Relaxed surfaces of Si2Mn7B6 (I-4m2)

Miller indices refer to the conventional cell with roughly a = 3.0 Å, c = 61.1 Å. A slab's termination, or an adsorbate's site, needn't be the most stable one. Unless it was free, the lattice is the bulk crystal's, which may come from another functional.

A (001) slab with Mn2Si4 beyond the crystal's formula (12 B, 16 Mn and 8 Si atoms, net moment 20.2 μB), relaxed in r2SCAN:
36
Lattice="2.953 0 0 0 2.953 0 0 0 51.2521" pbc="T T F"
Si 1.476 0 7.069
Mn 0 1.476 8.533
Si 1.476 0 9.616
Si 0 1.476 11.007
Mn 1.476 0 12.127
Si 0 1.476 13.499
Mn 1.476 0 14.939
B 0 1.476 15.57
B 1.476 1.476 16.547
Mn 0 0 17.149
Mn 1.476 1.476 18.768
B 0 0 19.352
B 0 1.476 20.394
Mn 1.476 0 20.986
Mn 0 1.476 22.601
B 1.476 0 23.188
B 0 0 24.233
Mn 1.476 1.476 24.82
Mn 0 0 26.432
B 1.476 1.476 27.019
B 1.476 0 28.065
Mn 0 1.476 28.651
Mn 1.476 0 30.266
B 0 1.476 30.858
B 1.476 1.476 31.9
Mn 0 0 32.484
Mn 1.476 1.476 34.103
B 0 0 34.705
B 0 1.476 35.682
Mn 1.476 0 36.313
Si 0 1.476 37.753
Mn 1.476 0 39.126
Si 0 1.476 40.246
Si 1.476 0 41.636
Mn 0 1.476 42.719
Si 1.476 0 44.183

A (001) slab with Si2 beyond the crystal's formula (24 B, 28 Mn and 10 Si atoms, net moment 37 μB), relaxed in r2SCAN:
62
Lattice="4.1762 0 0 0 4.1762 0 0 0 46.2705" pbc="T T F"
Si 1.044 3.132 7.087
Si 1.044 1.044 8.418
Si 3.132 3.132 8.418
Mn 3.132 1.044 9.682
Mn 1.044 3.132 9.734
Si 1.044 1.044 10.968
Si 3.132 3.132 10.968
Mn 1.044 3.132 12.409
Mn 3.132 1.044 12.47
B 1.044 1.044 13.071
B 3.132 3.132 13.071
B 2.102 0.014 14.064
B 4.162 2.074 14.064
Mn 2.082 2.094 14.654
Mn 0.006 4.17 14.654
Mn 2.089 0.001 16.276
Mn 4.175 2.087 16.276
B 0 0 16.859
B 2.088 2.088 16.859
B 1.044 1.044 17.903
B 3.132 3.132 17.903
Mn 3.132 1.044 18.496
Mn 1.044 3.132 18.493
Mn 1.044 1.044 20.109
Mn 3.132 3.132 20.109
B 3.132 1.044 20.696
B 1.044 3.132 20.696
B 0 0 21.742
B 2.088 2.088 21.742
Mn 2.088 0 22.329
Mn 0 2.088 22.329
Mn 0 0 23.941
Mn 2.088 2.088 23.941
B 2.088 0 24.529
B 0 2.088 24.529
B 3.132 1.044 25.574
B 1.044 3.132 25.574
Mn 1.044 1.044 26.161
Mn 3.132 3.132 26.161
Mn 3.132 1.044 27.777
Mn 1.044 3.132 27.774
B 1.044 1.044 28.368
B 3.132 3.132 28.368
B 2.088 0 29.411
B 0 2.088 29.411
Mn 2.087 2.089 29.995
Mn 0.001 4.175 29.995
Mn 2.094 0.006 31.616
Mn 4.17 2.082 31.616
B 2.074 2.102 32.207
B 0.014 4.162 32.207
B 1.044 1.044 33.2
B 3.132 3.132 33.2
Mn 1.044 3.132 33.8
Mn 3.132 1.044 33.862
Si 1.044 1.044 35.302
Si 3.132 3.132 35.302
Mn 3.132 1.044 36.536
Mn 1.044 3.132 36.589
Si 1.044 1.044 37.852
Si 3.132 3.132 37.852
Si 3.132 1.044 39.183

A (001) slab (12 B, 14 Mn and 4 Si atoms, net moment 19.6 μB), relaxed in r2SCAN:
30
Lattice="2.953 0 0 0 2.953 0 0 0 43.5029" pbc="T T F"
Si 0 1.476 7.141
Mn 1.476 0 8.278
Si 0 1.476 9.603
Mn 1.476 0 11.071
B 0 1.476 11.693
B 1.476 1.476 12.671
Mn 0 0 13.275
Mn 1.476 1.476 14.893
B 0 0 15.477
B 0 1.476 16.52
Mn 1.476 0 17.112
Mn 0 1.476 18.727
B 1.476 0 19.313
B 0 0 20.358
Mn 1.476 1.476 20.945
Mn 0 0 22.558
B 1.476 1.476 23.145
B 1.476 0 24.19
Mn 0 1.476 24.776
Mn 1.476 0 26.391
B 0 1.476 26.983
B 1.476 1.476 28.026
Mn 0 0 28.609
Mn 1.476 1.476 30.228
B 0 0 30.832
B 0 1.476 31.81
Mn 1.476 0 32.432
Si 0 1.476 33.9
Mn 1.476 0 35.225
Si 0 1.476 36.361

A (001) slab with B6Mn5 beyond the crystal's formula (24 B, 26 Mn and 6 Si atoms, net moment 36.2 μB), relaxed in r2SCAN:
56
Lattice="2.953 0 0 0 2.953 0 0 0 69.1281" pbc="T T F"
Si 0 1.476 7.036
Mn 1.476 0 8.531
B 0 1.476 9.188
B 1.476 1.476 10.191
Mn 0 0 10.784
Mn 1.476 1.476 12.399
B 0 0 12.987
B 0 1.476 14.03
Mn 1.476 0 14.623
Mn 0 1.476 16.238
B 1.476 0 16.823
B 0 0 17.869
Mn 1.476 1.476 18.456
Mn 0 0 20.068
B 1.476 1.476 20.655
B 1.476 0 21.701
Mn 0 1.476 22.287
Mn 1.476 0 23.902
B 0 1.476 24.495
B 1.476 1.476 25.537
Mn 0 0 26.121
Mn 1.476 1.476 27.739
B 0 0 28.34
B 0 1.476 29.315
Mn 1.476 0 29.95
Si 0 1.476 31.381
Mn 1.476 0 32.762
Si 0 1.476 33.872
Si 1.476 0 35.256
Mn 0 1.476 36.366
Si 1.476 0 37.747
Mn 0 1.476 39.178
B 1.476 0 39.813
B 0 0 40.788
Mn 1.476 1.476 41.389
Mn 0 0 43.007
B 1.476 1.476 43.591
B 1.476 0 44.634
Mn 0 1.476 45.226
Mn 1.476 0 46.841
B 0 1.476 47.427
B 1.476 1.476 48.473
Mn 0 0 49.06
Mn 1.476 1.476 50.672
B 0 0 51.259
B 0 1.476 52.305
Mn 1.476 0 52.89
Mn 0 1.476 54.505
B 1.476 0 55.098
B 0 0 56.141
Mn 1.476 1.476 56.729
Mn 0 0 58.345
B 1.476 1.476 58.937
B 1.476 0 59.94
Mn 0 1.476 60.597
Si 1.476 0 62.092

A (001) slab (24 B, 28 Mn and 8 Si atoms, net moment 35.6 μB), relaxed in r2SCAN with the first 44 atoms held:
60
Lattice="4.1762 0 0 0 4.1762 0 0 0 44.8867" pbc="T T F"
Mn 3.132 1.044 12.124
Mn 1.044 3.132 12.124
Si 1.044 1.044 13.505
Si 3.132 3.132 13.505
Mn 3.132 1.044 14.937
Mn 1.044 3.132 14.937
B 1.044 1.044 15.571
B 3.132 3.132 15.571
B 2.088 0 16.546
B 0 2.088 16.546
Mn 0 0 17.147
Mn 2.088 2.088 17.147
Mn 2.088 0 18.767
Mn 0 2.088 18.767
B 0 0 19.351
B 2.088 2.088 19.351
B 1.044 1.044 20.393
B 3.132 3.132 20.393
Mn 3.132 1.044 20.986
Mn 1.044 3.132 20.986
Mn 1.044 1.044 22.601
Mn 3.132 3.132 22.601
B 3.132 1.044 23.187
B 1.044 3.132 23.187
B 0 0 24.233
B 2.088 2.088 24.233
Mn 2.088 0 24.82
Mn 0 2.088 24.82
Mn 0 0 26.432
Mn 2.088 2.088 26.432
B 2.088 0 27.019
B 0 2.088 27.019
B 3.132 1.044 28.065
B 1.044 3.132 28.065
Mn 1.044 1.044 28.651
Mn 3.132 3.132 28.651
Mn 3.132 1.044 30.266
Mn 1.044 3.132 30.266
B 1.044 1.044 30.859
B 3.132 3.132 30.859
B 2.088 0 31.902
B 0 2.088 31.902
Mn 0 0 32.485
Mn 2.088 2.088 32.485
Si 1.044 3.132 7.359
Mn 1.044 1.044 8.558
Mn 3.132 3.132 8.559
Si 3.132 1.044 9.508
Si 1.044 3.132 9.682
Si 1.044 1.044 10.989
Si 3.132 3.132 10.989
Mn 4.174 2.09 34.109
Mn 2.09 4.174 34.109
B 2.094 2.094 34.689
B 4.17 4.171 34.689
B 1.044 1.044 35.64
B 3.132 3.132 35.702
Mn 3.132 1.044 36.382
Mn 1.044 3.132 36.382
Si 1.044 1.044 37.729

A (116) slab (60 B, 70 Mn and 20 Si atoms, net moment 101.4 μB), relaxed in r2SCAN:
150
Lattice="4.1762 0 0 0 31.2412 0 0 0 24.5674" pbc="T T F"
B 1.079 23.768 7.248
Mn 3.205 24.408 7.271
B 0.038 19.9 7.519
Mn 2.094 20.428 7.522
Si 1.09 25.815 7.544
Mn 3.126 16.496 7.748
B 1.005 15.965 7.753
Mn 0.054 22.021 7.944
B 2.126 22.607 7.91
B 0.023 12.015 7.963
Mn 2.081 12.55 7.955
Mn 3.167 26.982 7.978
Si 1.07 28.227 8.012
B 3.136 18.65 8.136
B 0.995 8.065 8.169
Mn 3.114 8.592 8.166
Mn 1.033 18.081 8.201
Si 3.147 29.555 8.226
B 4.16 4.059 8.381
Mn 2.049 4.625 8.376
Mn 0.004 14.134 8.414
B 2.08 14.711 8.358
Mn 1.02 10.184 8.619
B 3.121 10.759 8.569
Mn 1.047 30.723 8.639
Si 3.106 0.747 8.793
Mn 4.164 6.214 8.815
B 2.066 6.81 8.778
Mn 0.979 2.216 9.045
B 3.098 2.857 9.033
B 3.161 23.334 9.235
Mn 1.099 23.971 9.446
B 2.097 19.444 9.495
Mn 4.167 20.028 9.639
B 3.118 15.496 9.712
Si 3.188 25.387 9.734
B 2.088 11.541 9.921
Mn 1.041 16.078 9.871
Mn 1.07 26.719 9.945
Mn 2.089 21.611 9.961
B 3.106 7.582 10.131
Mn 4.164 12.122 10.08
B 0.013 22.188 10.095
Si 3.154 27.844 10.102
Mn 3.133 17.666 10.189
B 2.076 3.577 10.345
Mn 1.028 8.162 10.287
B 1.041 18.228 10.325
Mn 2.074 13.707 10.401
Si 1.062 29.153 10.355
Mn 4.15 4.206 10.507
B 4.164 14.272 10.539
Mn 3.123 9.746 10.61
Mn 3.146 30.256 10.599
B 1.035 10.314 10.747
Mn 2.066 5.784 10.819
Si 1.044 0.369 10.85
B 4.158 6.354 10.955
Mn 3.137 1.838 11.092
B 1.034 2.431 11.208
B 1.038 22.939 11.333
Mn 3.13 23.546 11.426
B 4.171 19.038 11.57
Mn 2.08 19.608 11.683
Si 1.055 24.989 11.736
B 1.031 15.079 11.785
Mn 3.122 15.655 11.903
B 4.168 11.12 11.992
Mn 4.168 21.186 12.025
Mn 3.152 26.327 11.957
Mn 2.078 11.695 12.112
B 2.094 21.771 12.132
B 1.03 7.159 12.203
Mn 1.031 17.228 12.247
Si 1.064 27.432 12.159
Mn 3.119 7.733 12.321
B 0.005 3.19 12.435
B 3.118 17.802 12.365
Si 3.152 28.77 12.409
Mn 2.08 3.775 12.542
Mn 4.166 13.266 12.456
B 2.08 13.84 12.575
Mn 1.063 29.875 12.61
Mn 1.034 9.306 12.664
B 3.119 9.882 12.783
Si 3.143 31.213 12.831
Mn 4.168 5.352 12.884
B 2.083 5.923 12.997
Mn 1.042 1.414 13.142
B 3.126 2.022 13.234
B 3.123 22.53 13.359
Mn 1.049 23.123 13.475
B 2.07 18.607 13.613
Mn 4.154 19.177 13.749
Si 3.132 24.591 13.717
B 3.123 14.647 13.821
B 2.075 10.689 14.028
Mn 1.035 15.214 13.958
Mn 1.058 25.946 13.969
Mn 2.062 20.755 14.06
B 3.129 6.733 14.242
Mn 4.163 11.254 14.166
B 4.164 21.384 14.223
Si 3.15 27.049 14.213
Mn 3.116 16.799 14.281
Mn 1.045 7.295 14.378
B 1.018 17.379 14.436
B 2.102 2.772 14.472
Mn 2.076 12.838 14.487
Si 1.066 28.358 14.465
Mn 0.001 3.35 14.607
B 4.176 13.42 14.646
Mn 3.158 29.483 14.623
Mn 3.129 8.883 14.696
Si 1.1 30.815 14.834
Mn 2.079 4.933 14.928
B 1.03 9.465 14.855
Mn 3.187 0.99 15.122
B 0.009 5.517 15.073
B 1.073 1.627 15.333
B 1.01 22.104 15.535
Mn 3.067 22.745 15.522
B 4.154 18.151 15.789
Mn 2.076 18.746 15.753
Si 1.018 24.214 15.774
Mn 3.108 14.777 15.948
Mn 3.135 25.479 15.929
B 1.032 14.202 15.998
B 4.169 10.25 16.209
Mn 2.092 10.826 16.154
Mn 4.137 20.336 16.191
B 2.072 20.902 16.186
Si 1.059 26.647 16.341
B 1.048 6.311 16.431
Mn 3.121 6.88 16.367
Mn 1.026 16.369 16.401
B 3.083 16.896 16.399
Mn 2.142 2.94 16.624
Mn 4.169 12.411 16.612
B 2.111 12.945 16.605
Si 3.158 27.975 16.555
Mn 1.079 29.22 16.589
B 0.038 2.353 16.658
Mn 1.038 8.465 16.819
B 3.093 8.996 16.815
Mn 0.006 4.533 17.045
B 2.126 5.061 17.049
Si 3.178 30.387 17.023
Mn 1.117 0.553 17.296
B 3.167 1.193 17.319

A (110) slab (60 B, 70 Mn and 20 Si atoms, net moment 92.3 μB), relaxed in r2SCAN with the first 48 atoms held:
150
Lattice="4.1762 0 0 -2.0881 30.6067 0 0 0 24.7204" pbc="T T F"
Si 3.132 0.692 11.316
Mn 1.044 1.802 11.316
Si 3.132 3.183 11.316
Mn 1.044 4.615 11.316
B 3.132 5.248 11.316
B 3.132 10.07 11.316
Mn 1.044 10.663 11.316
Mn 3.132 12.279 11.316
B 1.044 12.865 11.316
B 1.044 17.742 11.316
Mn -1.044 18.328 11.316
Mn 1.044 19.944 11.316
B -1.044 20.537 11.316
B -1.044 25.358 11.316
Mn 1.044 25.992 11.316
Si -1.044 27.424 11.316
Mn 1.044 28.805 11.316
Si -1.044 29.915 11.316
B 2.088 6.223 12.36
Mn 0 6.825 12.36
Mn 2.088 8.444 12.36
B 0 9.028 12.36
B 0 13.91 12.36
Mn 2.088 14.497 12.36
Mn 0 16.109 12.36
B 2.088 16.696 12.36
B 2.088 21.579 12.36
Mn 0 22.163 12.36
Mn 2.088 23.782 12.36
B 0 24.384 12.36
Si 1.044 0.692 13.404
Mn 3.132 1.802 13.404
Si 1.044 3.183 13.404
Mn 3.132 4.615 13.404
B 1.044 5.248 13.404
B 1.044 10.07 13.404
Mn 3.132 10.663 13.404
Mn 1.044 12.279 13.404
B 3.132 12.865 13.404
B -1.044 17.742 13.404
Mn 1.044 18.328 13.404
Mn -1.044 19.944 13.404
B 1.044 20.537 13.404
B 1.044 25.358 13.404
Mn -1.044 25.992 13.404
Si 1.044 27.424 13.404
Mn -1.044 28.805 13.404
Si 1.044 29.915 13.404
Si 3.131 0.667 7.036
Si 3.101 3.18 7.128
Mn 0.98 4.597 7.056
Mn -1.035 18.3 7.109
Mn 1.042 19.931 7.112
Mn 1.106 26.001 7.059
Si -1.007 27.447 7.095
Si -1.032 29.91 7.095
B 3.107 5.243 7.175
B 1.019 17.713 7.195
B -1.023 20.511 7.178
B -1.013 25.375 7.156
Mn 1.033 1.879 7.255
Mn 1.069 28.678 7.281
B 2.089 21.609 8.044
B 0.025 24.343 8.041
B 2.054 6.243 8.05
Mn 2.079 8.469 8.131
Mn 2.093 14.466 8.125
B 2.096 16.65 8.066
Mn -0.045 6.818 8.197
B -0.034 8.988 8.226
B 0.028 13.956 8.24
Mn 0.013 16.111 8.236
Mn -0.007 22.133 8.181
Mn 2.121 23.79 8.16
B 1.037 10.112 9.098
B 3.134 12.828 9.102
Si 1.044 0.658 9.233
Mn 3.124 1.799 9.249
B 1.014 5.277 9.208
Mn 3.139 10.642 9.234
Mn 1.034 12.295 9.235
B -1.049 17.717 9.221
Mn -1.032 19.944 9.24
B 1.062 20.54 9.214
B 1.061 25.337 9.193
Si 1.049 29.946 9.215
Si 0.99 3.166 9.287
Mn 3.069 4.618 9.287
Mn 1.05 18.318 9.25
Mn -1.002 25.989 9.263
Si 1.086 27.449 9.305
Mn -1.032 28.806 9.273
Mn 2.093 22.163 10.238
Mn 0.005 23.777 10.248
B -0.019 6.232 10.27
Mn 2.078 6.828 10.262
Mn -0.005 8.445 10.269
B 2.067 9.053 10.253
B 2.103 13.887 10.252
Mn 0.007 14.492 10.284
Mn 2.086 16.107 10.266
B -0.001 16.684 10.279
B 0.007 21.577 10.265
B 2.097 24.381 10.264
B 2.099 9.026 14.448
B 2.089 13.922 14.441
Mn 2.097 16.113 14.436
Mn 2.077 22.16 14.432
Mn -0.016 23.783 14.45
B -0.009 6.205 14.476
Mn 2.096 6.824 14.456
Mn 0.011 8.442 14.461
Mn -0.001 14.499 14.455
B 0.016 16.717 14.466
B -0.024 21.558 14.46
B 2.093 24.399 14.47
Mn 1.048 1.88 15.388
Mn 1.035 28.731 15.395
Si 3.159 3.137 15.508
B 3.153 10.067 15.497
Mn 1.056 10.663 15.471
Mn 3.141 12.287 15.47
B 1.042 12.889 15.497
Mn -1.054 18.307 15.485
Mn 1.044 19.956 15.466
Si -1.077 27.473 15.507
Si 3.133 0.671 15.576
Mn 1.105 4.579 15.581
B 3.149 5.263 15.65
B 1.048 17.774 15.613
B -1.052 20.48 15.608
B -1.073 25.352 15.629
Mn 0.979 26.035 15.577
Si -1.049 29.943 15.579
B 2.133 6.356 16.54
Mn 2.105 8.474 16.493
Mn 2.107 14.493 16.485
B 2.117 16.648 16.48
B 2.037 21.557 16.487
B -0.059 24.287 16.544
Mn 0.056 6.837 16.615
Mn 0.007 16.139 16.595
Mn -0.027 22.133 16.568
Mn 2.016 23.753 16.577
B 0.014 9.018 16.667
B 0.013 13.954 16.657
B 1.087 10.084 17.534
B 3.116 12.889 17.528
Mn 3.141 10.666 17.617
Mn 1.063 12.302 17.607

A (114) slab (60 B, 70 Mn and 20 Si atoms, net moment 102.7 μB), relaxed in r2SCAN with the first 56 atoms held:
150
Lattice="4.1762 0 0 2.0881 30.8903 0 0 0 24.488" pbc="T T F"
Si 1.044 1.883 10.349
Mn 3.132 17.172 10.327
Mn 3.132 3.302 10.542
Mn 5.22 18.773 10.546
B 1.044 3.93 10.628
B 3.132 19.36 10.626
B 4.176 12.653 10.765
Mn 2.088 13.235 10.844
Mn 4.176 14.832 11.062
B 2.088 15.414 11.141
B 1.044 8.707 11.28
B 3.132 24.138 11.278
Mn 3.132 9.295 11.36
Mn 5.22 24.765 11.363
Mn 1.044 10.896 11.578
Si 3.132 26.184 11.557
B 3.132 11.476 11.658
Mn 5.22 27.553 11.744
B 4.176 4.754 11.794
B 2.088 20.252 11.801
Mn 2.088 5.351 11.876
Mn 4.176 20.83 11.88
Si 3.132 28.652 11.894
Mn 4.176 6.955 12.094
Mn 2.088 22.435 12.099
Si 5.22 30.023 12.081
Mn 1.044 0.232 12.231
B 2.088 7.533 12.173
B 4.176 23.031 12.181
B 3.132 16.309 12.317
Si 3.132 1.601 12.418
Mn 5.22 16.89 12.396
Mn 1.044 3.02 12.611
Mn 3.132 18.49 12.615
B 3.132 3.647 12.697
B 5.22 19.078 12.695
B 2.088 12.371 12.833
Mn 4.176 12.953 12.913
Mn 2.088 14.55 13.131
B 4.176 15.132 13.21
B 3.132 8.425 13.349
B 5.22 23.855 13.347
Mn 1.044 9.013 13.429
Mn 3.132 24.483 13.432
Mn 3.132 10.613 13.647
Si 5.22 25.902 13.626
B 1.044 11.194 13.727
Mn 3.132 27.27 13.813
B 2.088 4.472 13.863
Mn 4.176 5.068 13.944
B 4.176 19.969 13.87
Mn 2.088 20.548 13.949
Si 5.22 28.37 13.963
Si 3.132 29.741 14.15
Mn 2.088 6.673 14.163
Mn 4.176 22.152 14.168
B 1.007 9.261 7.19
Mn 3.13 9.847 7.186
B 3.163 24.714 7.177
Mn 5.291 25.355 7.171
Mn 1.031 11.467 7.414
Si 3.175 26.776 7.391
Mn 2.058 5.923 7.646
B 3.142 12.032 7.57
B 4.168 5.376 7.694
B 2.13 20.825 7.708
Mn 4.183 21.362 7.677
Mn 5.25 27.975 7.745
Si 3.152 29.221 7.714
B 2.082 8.092 7.905
B 4.205 23.595 7.92
Si 5.229 30.552 7.859
Mn 4.171 7.526 8.005
Mn 2.142 22.99 7.973
Mn 1.041 0.851 8.197
B 3.109 16.915 8.234
Mn 5.22 17.442 8.198
Si 3.104 2.11 8.283
B 3.106 4.216 8.421
B 5.227 19.622 8.417
Mn 0.983 3.581 8.466
Mn 3.127 19.059 8.517
B 2.08 12.992 8.586
Mn 4.16 13.498 8.785
B 4.176 15.683 8.941
Mn 2.099 15.137 8.997
B 3.116 8.979 9.203
B 5.251 24.395 9.183
Mn 1.037 9.568 9.312
Mn 3.189 25.033 9.353
Mn 3.131 11.173 9.526
B 1.053 11.776 9.583
Si 5.271 26.482 9.574
B 2.083 5.012 9.686
B 4.192 20.509 9.711
Mn 3.149 27.83 9.721
Mn 4.157 5.64 9.811
Mn 2.083 21.108 9.81
Si 5.232 28.963 9.827
Mn 2.075 7.236 10.011
Mn 4.184 22.712 10.024
Si 3.14 30.284 10.011
B 4.166 7.811 10.106
B 2.101 23.302 10.112
Mn 3.136 0.505 10.19
B 5.208 16.572 10.224
B 4.193 7.273 14.262
B 2.091 22.776 14.288
Mn 5.23 30.855 14.256
Si 1.087 1.308 14.401
B 5.223 16.04 14.38
Mn 3.135 16.612 14.473
Mn 3.178 2.744 14.627
Mn 5.219 18.218 14.67
B 1.062 3.388 14.791
B 3.12 18.808 14.783
B 4.164 12.071 14.908
Mn 2.085 12.675 14.966
Mn 4.173 14.281 15.179
B 2.096 14.875 15.287
B 1.05 8.167 15.55
Mn 3.122 8.71 15.49
Mn 5.165 24.204 15.515
B 3.112 23.57 15.555
Mn 1.058 10.35 15.705
Si 3.105 25.672 15.705
Mn 5.216 26.936 15.8
B 3.139 10.858 15.907
Mn 2.13 4.788 15.997
Mn 4.176 20.256 15.975
B 4.2 4.196 16.062
B 2.081 19.682 16.082
Si 3.138 28.136 16.122
Mn 3.155 30.709 16.232
Mn 4.18 6.41 16.286
B 2.116 6.937 16.264
Mn 2.062 21.857 16.326
B 4.172 22.407 16.282
Si 5.236 29.465 16.254
Mn 5.205 16.332 16.481
Si 3.168 1.012 16.606
B 3.125 15.773 16.578
Mn 1.106 2.433 16.809
B 3.156 3.076 16.802
Mn 3.124 17.953 16.822
B 5.18 18.477 16.773
B 2.072 11.82 16.921
Mn 4.184 12.39 17.079
Mn 2.081 14.006 17.302
B 4.2 14.601 17.297
